Relaxed structures from a DFT study of an O vacancy near the interface of amorphous SiO2 on monolayer MoS2

They can include metastable forms and reference structures, such as a clean host or a free molecule. Learned potentials proposed many of the starting structures, and made any amorphous part.

A periodic cell (H16Mo32O171S64Si82, charge +1, net moment 1 μB), relaxed in HSE06+D3(BJ):
365
Lattice="12.6898 10.9897 0 -12.6898 10.9897 0 0 0 22.2049" pbc="T T T"
S -0.985 2.811 1.612
S 2.178 2.818 1.6
S -5.734 5.55 1.594
S -2.556 5.551 1.609
S 0.597 5.558 1.607
S 3.768 5.557 1.593
S -7.328 8.306 1.585
S -4.148 8.31 1.585
S -0.987 8.301 1.593
S 2.193 8.306 1.619
S 5.363 8.311 1.592
S 8.543 8.328 1.604
S -2.568 11.05 1.576
S -12.096 11.058 1.611
S -8.925 11.061 1.587
S -5.746 11.057 1.577
S 0.603 11.056 1.587
S 3.775 11.057 1.59
S 6.953 11.054 1.604
S 10.122 11.053 1.616
S -7.33 13.806 1.583
S -4.152 13.802 1.578
S -0.98 13.806 1.577
S 2.189 13.81 1.584
S 5.367 13.802 1.591
S 8.542 13.797 1.609
S -5.737 16.549 1.584
S 3.775 16.545 1.59
S -2.562 16.556 1.592
S 0.606 16.559 1.591
S -0.991 19.303 1.61
S 2.191 19.301 1.622
Mo 0.603 1.897 3.147
Mo -4.15 4.645 3.14
Mo 2.188 4.647 3.141
Mo 5.362 4.644 3.122
Mo -5.731 7.391 3.116
Mo -2.571 7.393 3.131
Mo 0.596 7.392 3.138
Mo 3.779 7.384 3.13
Mo 6.958 7.391 3.12
Mo -10.5 10.149 3.14
Mo -7.331 10.147 3.117
Mo -4.161 10.137 3.114
Mo -0.985 10.138 3.121
Mo 5.358 10.146 3.133
Mo 2.188 10.15 3.132
Mo -8.914 12.892 3.123
Mo -5.739 12.888 3.116
Mo -2.568 12.884 3.114
Mo 0.604 12.889 3.118
Mo 3.774 12.892 3.121
Mo 6.944 12.885 3.137
Mo -4.15 15.629 3.119
Mo -0.982 15.637 3.12
Mo 2.189 15.635 3.129
Mo 5.361 15.633 3.128
Mo -2.573 18.381 3.138
Mo 0.597 18.381 3.14
Mo 3.779 18.373 3.127
Mo -0.984 4.644 3.151
Mo 8.532 10.141 3.154
Mo 11.705 10.139 3.155
Mo 10.123 12.882 3.151
S -7.318 8.303 4.637
S 5.373 8.296 4.645
S -2.582 11.048 4.638
S -0.982 13.808 4.637
S -0.979 2.81 4.681
S 2.199 2.813 4.675
S -5.742 5.566 4.664
S -2.575 5.57 4.677
S 0.603 5.566 4.684
S 3.784 5.558 4.669
S -4.161 8.312 4.658
S -0.989 8.315 4.669
S 2.191 8.313 4.667
S 8.525 8.297 4.672
S -12.082 11.056 4.688
S -8.909 11.071 4.658
S -5.742 11.06 4.652
S 0.597 11.063 4.664
S 3.769 11.074 4.661
S 6.937 11.059 4.679
S 10.119 11.053 4.693
S -7.321 13.803 4.658
S -4.15 13.796 4.656
S 2.186 13.801 4.661
S 5.354 13.804 4.668
S 8.527 13.802 4.673
S -5.735 16.545 4.656
S -2.573 16.539 4.66
S 0.598 16.544 4.67
S 3.777 16.546 4.667
S -0.987 19.288 4.682
S 2.195 19.296 4.67
H -7.961 8.939 6.699
H 4.601 8.781 6.758
H 8.619 12.935 7.08
O -1.746 12.349 7.156
H -0.92 17.66 7.232
O 4.368 9.515 7.332
H -0.792 6.612 7.376
O -8.158 9.615 7.355
H -1.878 11.452 7.466
O -1.849 3.962 7.64
O 9.512 9.012 7.671
O -1.791 14.913 7.713
H -2.629 19.203 7.675
H -2.443 8.198 7.768
O -2.993 8.998 7.752
O -1.704 17.595 7.782
Si -2.013 2.352 7.855
O -5.521 9.69 7.889
O 6.987 9.7 7.88
O 9.131 12.848 7.888
O 0.525 13.626 7.928
O -1.557 6.589 7.955
Si -1.106 13.499 8.076
Si -7.017 10.003 8.41
Si 5.479 10.016 8.383
O 5.194 11.584 8.645
Si -1.905 16.229 8.649
Si -1.879 5.176 8.706
Si -4.295 8.99 8.698
Si 8.243 9.023 8.653
O -7.25 11.572 8.777
O 2.999 13.053 8.857
O -4.695 7.503 9.184
O 7.907 7.532 9.179
Si 1.449 13.247 9.213
O -3.365 5.271 9.314
O -3.395 16.3 9.259
O -1.449 2.104 9.383
O -9.518 12.866 9.405
O 5.422 14.057 9.395
O -6.081 5.317 9.493
Si 4.478 12.757 9.469
O -6.112 16.358 9.542
O -7.145 14.072 9.552
O 0.789 0.824 9.677
Si -7.911 12.69 9.689
O -1.387 13.176 9.659
O -0.753 4.879 9.83
Si -4.686 6.047 9.842
O -7.152 9.144 9.775
O 5.363 9.224 9.783
O 0.816 11.845 9.797
O -0.733 16.113 9.756
Si -4.696 17.076 9.838
O -4.057 9.875 10.023
O 8.505 9.886 9.993
Si -0.755 0.946 10.226
O 11.027 10.618 10.249
O 4.028 16.071 10.23
Si 1.845 1.884 10.271
O 4.008 5.065 10.262
O 1.238 14.407 10.346
Si 5.496 15.415 10.253
Si -7.184 15.481 10.349
O 1.58 5.882 10.436
O -1.611 10.712 10.523
Si -0.646 12.011 10.508
O 1.631 16.995 10.451
O 1.236 3.301 10.626
O 3.546 7.584 10.684
Si 0.539 15.823 10.695
Si 0.498 4.753 10.813
O 3.697 18.555 10.775
Si 9.532 10.653 10.92
Si 3.06 6.113 11.036
Si -8.124 8.86 11.002
Si 4.404 8.886 11.011
Si -3.151 10.683 11.047
O -9.196 10.086 11.121
O -3.686 12.218 11.144
O 9.075 12.208 11.077
O 4.35 12.46 11.053
Si 3.117 17.095 11.059
O 3.355 10.085 11.269
O -7.914 12.34 11.281
O -4.635 5.999 11.461
O -4.601 16.997 11.455
O -0.429 1.313 11.81
O 5.8 15.264 11.842
O -10.47 12.169 11.91
O -6.923 15.368 11.947
O -2.183 5.948 12.032
Si -8.917 11.364 12.037
O -0.32 12.431 12.038
O -2.148 16.988 12
Si 3.67 11.441 12.095
O -3.555 3.607 12.197
O -3.467 14.627 12.201
O 5.361 8.693 12.309
Si 8.573 13.085 12.344
O 0.143 15.95 12.279
O 0.106 4.954 12.379
Si -3.584 5.226 12.401
O -7.237 8.833 12.356
O 9.607 10.01 12.41
Si -4.078 13.146 12.41
O 6.956 13.087 12.407
Si -3.527 16.246 12.385
O 0.85 20.974 12.361
O -3.291 10.021 12.525
O 0.689 10.045 12.516
O -5.685 13.233 12.507
O 3.049 5.889 12.645
Si -11.958 11.559 12.629
O 2.306 12.101 12.637
O 3.099 16.847 12.669
O -0.171 18.577 12.722
O -0.213 7.582 12.752
Si 0.789 11.625 12.895
Si -0.819 17.104 12.898
Si -0.875 6.128 12.955
Si 6.011 14.228 13.052
Si -6.64 14.347 13.159
O 4.696 11.016 13.275
O 7.225 10.284 13.429
Si 0.728 19.711 13.394
Si 0.655 8.739 13.457
Si 5.708 9.769 13.474
O -8.321 10.921 13.453
Si -7.079 9.827 13.628
O 2.167 8.173 13.66
O -5.641 10.533 13.657
Si 8.781 10.62 13.68
O 9.044 12.233 13.656
O -3.641 12.294 13.736
O 4.621 13.701 13.698
O 2.211 19.125 13.668
Si -4.025 10.707 13.809
O -7.999 13.738 13.814
O -3.786 16.514 13.941
O -3.849 5.51 13.954
Si 2.736 6.697 14.013
Si 2.745 17.628 14.038
O 0.688 0.889 14.182
O 6.81 14.868 14.315
O 0.427 11.822 14.444
O -5.861 15.018 14.41
O -1.271 16.983 14.449
O -1.347 6.027 14.499
O 0.094 20.36 14.741
O 1.577 5.978 14.908
O 4.109 6.795 14.869
O 5.494 9.059 14.893
O 0.04 9.232 14.881
O 1.555 16.93 14.904
O 4.085 17.741 14.945
O -7.265 9.02 14.984
O 9.304 9.989 15.047
Si -2.853 6.016 15.113
Si -2.765 16.989 15.09
O -3.505 10.028 15.156
Si 4.025 13.775 15.208
O 2.79 14.782 15.214
O 2.829 3.829 15.263
Si -8.58 13.878 15.33
Si -12.321 10.82 15.411
O -3.489 7.431 15.548
O -3.383 18.402 15.547
Si 0.244 10.684 15.578
O 3.522 12.335 15.721
Si 4.789 7.93 15.795
Si -7.957 7.88 15.896
O -9.009 12.43 15.881
Si 6.722 14.607 15.912
Si 1.8 4.813 16.01
Si -5.913 14.756 16.009
Si 1.763 15.737 15.993
Si 9.219 8.876 16.203
O 5.156 14.348 16.224
Si -3.56 8.867 16.271
O -11.001 10.762 16.307
O 11.835 11.374 16.256
O 7.557 13.276 16.331
O -7.485 14.53 16.33
O -2.718 15.97 16.337
O -2.803 4.99 16.352
O -5.101 13.408 16.419
O 0.514 3.92 16.456
O 1.59 10.662 16.458
O -0.986 11.14 16.47
O 0.478 14.848 16.459
O 3.643 8.644 16.679
O -5.36 4.836 16.794
O 5.916 7.364 16.825
O -9.104 8.607 16.77
O -6.83 7.33 16.93
O -5.262 15.959 16.875
O 7.843 9.115 17.045
Si -9.999 11.823 16.998
Si 2.645 11.774 16.954
O -4.932 9.099 17.121
O -2.151 19.964 17.113
O -2.265 8.89 17.216
O 2.415 5.439 17.372
O 9.626 12.058 17.389
O 2.386 16.363 17.354
Si -3.896 4.825 17.534
O -3.126 12.083 17.542
Si -3.773 15.898 17.563
O 1.85 2.007 17.706
Si 11.187 11.843 17.669
O 1.867 12.978 17.69
Si 8.354 12.981 17.72
Si 0.594 3.037 17.836
Si -1.58 11.763 17.828
Si -4.33 13.1 17.826
Si 0.58 13.96 17.84
Si 6.657 8.363 17.887
Si -6.091 8.343 17.984
O 3.624 11.012 17.981
O -0.759 2.22 18.114
Si 3.826 9.409 18.097
O -9.136 10.987 18.061
Si -8.91 9.387 18.182
O -0.742 13.106 18.176
O -3.775 3.407 18.291
O -3.695 14.498 18.358
O 5.42 9.26 18.489
O -3.425 17.106 18.545
O -3.624 6.016 18.559
O -7.322 9.249 18.574
H 6.772 11.645 18.62
O -0.048 19.453 18.64
Si -1.532 20.097 18.597
O -0.082 8.483 18.668
Si -1.608 9.034 18.687
O 11.347 10.711 18.82
H -5.859 11.769 18.816
O 7.395 12.337 18.843
Si 2.042 16.177 18.944
O 0.949 4.054 19.039
Si 2.062 5.248 18.962
O -1.519 10.635 18.997
O -5.349 12.566 18.957
O 0.923 14.991 19.037
O 2.675 8.825 19.064
O 7.409 7.752 19.174
O -10.033 8.803 19.173
O -5.334 7.752 19.275
H 3.919 4.147 19.564
O 1.451 6.587 19.582
Si 1.253 8.187 19.56
H 3.878 15.054 19.551
O 1.441 17.521 19.565
Si -3.787 18.26 19.618
Si 1.23 19.116 19.592
O -2.617 19.392 19.581
Si -3.864 7.161 19.672
O -2.633 8.225 19.66
O 3.395 4.91 19.806
O 3.38 15.837 19.781
O 0.887 8.785 21.006
O 0.796 19.662 21.039
O -3.834 17.717 21.128
O -3.911 6.572 21.165
H -4.606 17.234 21.425
H -4.695 6.103 21.458
H 1.517 8.682 21.727
H 1.416 19.581 21.771

A periodic cell (H16Mo32O171S64Si82), relaxed in HSE06+D3(BJ):
365
Lattice="12.6898 10.9897 0 -12.6898 10.9897 0 0 0 22.2049" pbc="T T T"
S -0.757 2.883 1.518
S 2.415 2.89 1.531
S -5.523 5.619 1.532
S -2.341 5.632 1.523
S 0.836 5.641 1.527
S 4.002 5.63 1.539
S -7.107 8.378 1.53
S -3.926 8.385 1.521
S -0.765 8.377 1.536
S 5.589 8.379 1.542
S 8.766 8.387 1.543
S -11.866 11.122 1.537
S -8.694 11.13 1.532
S -5.523 11.13 1.526
S -2.343 11.124 1.524
S 0.828 11.129 1.538
S 3.998 11.129 1.539
S 7.171 11.123 1.54
S 10.346 11.117 1.541
S -7.102 13.876 1.536
S -3.928 13.872 1.533
S -0.756 13.877 1.533
S 2.412 13.88 1.538
S 5.587 13.871 1.536
S 8.759 13.867 1.528
S -5.518 16.612 1.546
S -2.338 16.622 1.544
S 0.829 16.626 1.543
S 3.995 16.615 1.539
S 2.426 8.382 1.568
S -0.768 19.365 1.553
S 2.42 19.366 1.57
Mo 0.828 1.97 3.063
Mo -3.926 4.711 3.061
Mo -0.757 4.723 3.051
Mo 2.413 4.718 3.073
Mo -5.508 7.46 3.052
Mo -2.35 7.462 3.063
Mo 0.822 7.463 3.074
Mo 4.006 7.454 3.081
Mo 7.182 7.461 3.071
Mo -10.274 10.22 3.079
Mo -7.106 10.215 3.067
Mo -3.937 10.206 3.057
Mo -0.761 10.209 3.069
Mo 2.413 10.221 3.083
Mo 5.583 10.216 3.079
Mo 8.753 10.208 3.082
Mo -8.689 12.961 3.068
Mo -5.515 12.957 3.07
Mo -2.344 12.954 3.068
Mo 0.828 12.959 3.073
Mo 3.999 12.961 3.072
Mo 7.174 12.957 3.073
Mo 10.347 12.961 3.063
Mo -7.106 15.701 3.078
Mo -3.925 15.699 3.075
Mo -0.757 15.708 3.075
Mo 2.413 15.706 3.082
Mo 5.584 15.701 3.073
Mo 4.006 18.443 3.077
Mo -2.349 18.452 3.085
Mo 0.821 18.451 3.087
Mo -0.757 21.199 3.084
S -0.754 2.907 4.574
S 2.41 2.883 4.607
S -5.509 5.632 4.598
S -2.345 5.628 4.594
S 0.818 5.631 4.606
S 3.999 5.625 4.617
S -7.085 8.37 4.584
S -3.936 8.375 4.595
S -0.768 8.377 4.608
S 2.412 8.38 4.613
S 5.598 8.371 4.598
S 8.752 8.375 4.615
S -11.857 11.135 4.612
S -8.687 11.139 4.606
S -5.517 11.124 4.604
S -2.361 11.112 4.586
S 0.82 11.13 4.615
S 3.998 11.142 4.612
S 7.169 11.131 4.617
S 10.338 11.131 4.605
S -7.102 13.868 4.612
S -3.926 13.865 4.611
S -0.757 13.878 4.594
S 2.413 13.871 4.614
S 5.588 13.873 4.612
S 8.765 13.876 4.605
S -5.512 16.617 4.611
S -2.347 16.614 4.614
S 0.824 16.618 4.622
S 4.004 16.616 4.617
S -0.762 19.368 4.625
S 2.419 19.372 4.615
H -7.785 8.793 6.76
H 4.853 8.852 6.754
H 10.983 11.973 6.96
O -0.845 1.378 7.116
O -1.479 12.355 7.09
H -0.721 6.736 7.32
O -8.096 9.504 7.326
O 4.575 9.562 7.337
H -1.941 11.59 7.436
H -0.731 17.731 7.396
O -1.395 3.966 7.704
H -2.473 8.335 7.682
O 9.625 9.01 7.706
O -3.04 9.119 7.703
O -1.69 14.944 7.692
H -2.5 19.212 7.716
O -1.539 6.639 7.812
O -1.582 17.62 7.824
O 0.66 13.719 7.937
O -5.533 9.827 8.012
O 7.16 9.797 7.981
Si -0.968 13.543 8.045
Si -0.633 2.594 8.158
Si -7.082 10.078 8.436
Si 5.631 10.071 8.442
Si -1.737 5.249 8.649
Si -4.297 9.043 8.716
Si 8.381 9.024 8.723
O -7.491 11.626 8.657
O 5.298 11.625 8.717
Si -1.82 16.238 8.661
O -9.684 13.143 8.807
O 3.111 13.099 8.895
O -3.277 5.266 9.141
O -4.651 7.509 9.088
Si 1.452 2.35 9.217
O 7.959 7.528 9.172
Si 1.557 13.287 9.227
O -3.322 16.309 9.231
O -7.264 14.095 9.408
O -5.992 5.325 9.468
Si -8.225 12.809 9.461
Si 4.576 12.799 9.534
O 5.521 14.092 9.458
O -6.026 16.296 9.486
O -1.305 2.2 9.621
O -1.296 13.185 9.609
Si -4.576 6.048 9.744
O 0.917 0.894 9.811
O -7.214 9.302 9.841
O 5.492 9.266 9.829
O 0.918 11.865 9.751
O -0.671 16.086 9.783
Si -4.643 17.056 9.812
O -0.666 5.155 9.85
O -3.958 9.784 10.106
O 8.718 9.818 10.085
O 4.089 5.162 10.257
Si -7.155 15.451 10.268
Si 5.593 15.469 10.288
O 4.127 16.127 10.264
O 1.327 3.464 10.424
O -1.508 10.71 10.416
O 11.173 10.706 10.443
Si -0.551 12.012 10.446
O 1.313 14.4 10.396
O 1.689 16.98 10.437
Si -0.573 1.023 10.473
O 1.677 6.051 10.495
Si 0.605 15.819 10.727
O 3.678 18.616 10.708
Si 0.613 4.871 10.783
O 3.691 7.649 10.77
Si -3.01 10.657 11.038
Si 9.664 10.665 11.04
O -8.377 12.511 11.044
Si 3.169 17.148 11.048
Si 3.168 6.183 11.083
Si -8.185 8.934 11.054
Si 4.543 8.949 11.07
O -3.592 12.178 11.127
O 9.097 12.191 11.146
O 4.431 12.521 11.12
O -9.265 10.104 11.306
O 3.48 10.14 11.31
O -4.483 6.007 11.359
O -4.559 16.995 11.429
O -6.835 15.286 11.853
O 5.914 15.329 11.878
O -0.285 1.429 12.018
O -2.081 5.946 12.03
O -0.251 12.411 11.987
O -2.116 16.912 12.014
Si -8.983 11.475 12.116
O -3.488 3.625 12.219
Si 3.754 11.49 12.155
O -3.527 14.6 12.2
O 0.205 15.96 12.305
O 0.225 4.986 12.365
Si -3.492 5.248 12.37
O -7.239 8.744 12.36
O 5.5 8.781 12.368
O -5.702 13.094 12.422
Si -4.082 13.089 12.374
Si 8.64 13.106 12.401
Si -3.525 16.22 12.386
O -2.991 10.041 12.54
O 0.781 10.047 12.529
O 9.665 10.034 12.538
O 7.022 13.127 12.475
O 0.728 21.031 12.527
O 3.158 5.918 12.689
O -10.351 12.097 12.691
O 2.366 12.126 12.667
O 3.143 16.914 12.659
O -0.153 7.6 12.785
O -0.174 18.571 12.763
Si -11.878 11.624 12.897
Si 0.846 11.633 12.883
Si -0.795 17.089 12.919
Si -0.778 6.124 12.957
Si -6.626 14.252 13.064
Si 6.095 14.291 13.096
O -7.919 11.081 13.277
O 4.758 11.07 13.356
Si 0.72 8.751 13.485
Si -6.927 9.824 13.531
O -5.401 10.311 13.536
Si 0.69 19.727 13.471
Si 5.781 9.83 13.572
O 7.29 10.359 13.593
O 2.224 8.177 13.717
O -3.615 12.279 13.715
O 9.118 12.287 13.733
O -8.021 13.745 13.716
O 4.694 13.774 13.734
O 2.203 19.168 13.684
Si -3.845 10.663 13.781
Si 8.858 10.674 13.8
O -3.8 5.59 13.908
O -3.792 16.532 13.937
Si 2.784 17.694 14.029
Si 2.792 6.696 14.059
O -5.81 14.877 14.325
O 0.415 0.843 14.438
O 0.44 11.854 14.419
O 6.888 14.92 14.37
O -1.276 6.002 14.494
O -1.265 16.952 14.465
O 1.619 5.967 14.931
O 4.15 6.802 14.942
O -7.207 9.12 14.945
O 0.089 9.269 14.896
O 1.618 16.962 14.908
O 4.144 17.812 14.908
O 0.078 20.231 14.897
O 5.518 9.08 14.964
Si -2.79 6.032 15.084
Si -2.766 17.003 15.086
O 2.829 3.797 15.239
O 9.378 10.047 15.175
O -3.333 10.053 15.165
Si -8.604 13.811 15.23
Si 4.095 13.83 15.243
O 2.841 14.808 15.245
O -3.349 18.437 15.533
O -3.382 7.454 15.557
Si 0.297 10.729 15.571
Si 0.292 21.687 15.58
Si -7.88 7.961 15.835
O -9.075 12.365 15.758
O 3.616 12.384 15.763
Si 4.819 7.943 15.861
Si -5.905 14.65 15.926
Si 1.82 4.775 16.012
Si 6.783 14.667 15.966
Si 1.819 15.784 16.003
O -7.474 14.404 16.235
O -2.776 4.986 16.311
Si -3.448 8.892 16.273
Si 9.254 8.875 16.271
O 5.214 14.414 16.266
O -2.744 15.983 16.335
O -11.022 10.687 16.414
O 1.663 10.714 16.419
O -5.072 13.33 16.39
O 7.619 13.342 16.411
O 0.526 3.903 16.489
O -0.904 11.194 16.497
O 11.793 11.157 16.525
O 0.53 14.903 16.477
O -9.029 8.65 16.739
O 3.667 8.662 16.739
O -5.312 4.903 16.848
O -5.301 15.887 16.786
O -6.747 7.398 16.864
O 5.934 7.38 16.909
Si -9.991 11.798 16.958
Si 2.7 11.817 16.964
O -4.833 9.142 17.1
O 7.862 9.112 17.091
O -2.172 8.916 17.243
O -2.174 19.882 17.258
O 2.465 5.387 17.371
O 2.447 16.411 17.363
Si -3.825 4.891 17.538
Si -3.837 15.882 17.523
O -3.062 12.102 17.566
O 9.631 12.093 17.565
O 1.903 2.004 17.688
O 1.906 13.014 17.694
Si -1.512 11.809 17.849
Si -4.315 13.069 17.809
Si 8.389 13.071 17.823
Si 0.633 3.004 17.861
Si -6.014 8.389 17.938
Si 11.177 11.791 17.863
Si 0.632 14.011 17.854
Si 6.678 8.393 17.954
O -9.045 11.032 18.014
O 3.641 11.044 18.018
Si -8.836 9.432 18.143
Si 3.857 9.444 18.143
O -0.692 2.157 18.211
O -0.695 13.166 18.2
O -3.706 3.501 18.348
O -3.738 14.494 18.339
O -3.494 6.109 18.514
O -7.246 9.288 18.541
O 5.449 9.31 18.539
O -3.546 17.105 18.506
O -0.023 8.504 18.717
Si -1.538 9.079 18.717
H -5.902 11.761 18.732
O -0.023 19.489 18.727
Si -1.542 20.053 18.731
H 6.803 11.772 18.76
O -5.329 12.502 18.929
Si 2.111 5.221 18.958
O -1.432 10.68 19.018
O 11.24 10.666 19.037
O 7.381 12.51 18.951
Si 2.11 16.225 18.952
O 0.998 4.029 19.06
O -9.969 8.852 19.131
O 2.724 8.854 19.128
O 0.991 15.038 19.051
O -5.272 7.779 19.234
O 7.414 7.811 19.267
H 3.973 15.124 19.513
H 3.952 4.113 19.579
O 1.514 6.577 19.557
Si 1.311 8.175 19.592
O 1.518 17.57 19.581
Si 1.31 19.168 19.604
Si -3.798 7.216 19.651
O -2.584 8.3 19.692
Si -3.81 18.202 19.662
O -2.58 19.267 19.707
O 3.443 4.889 19.812
O 3.451 15.879 19.783
O -3.864 6.59 21.127
O 0.95 8.721 21.061
O -3.869 17.558 21.132
O 0.949 19.724 21.069
H -4.657 6.131 21.412
H -4.661 17.099 21.418
H 1.626 8.667 21.744
H 1.621 19.664 21.755
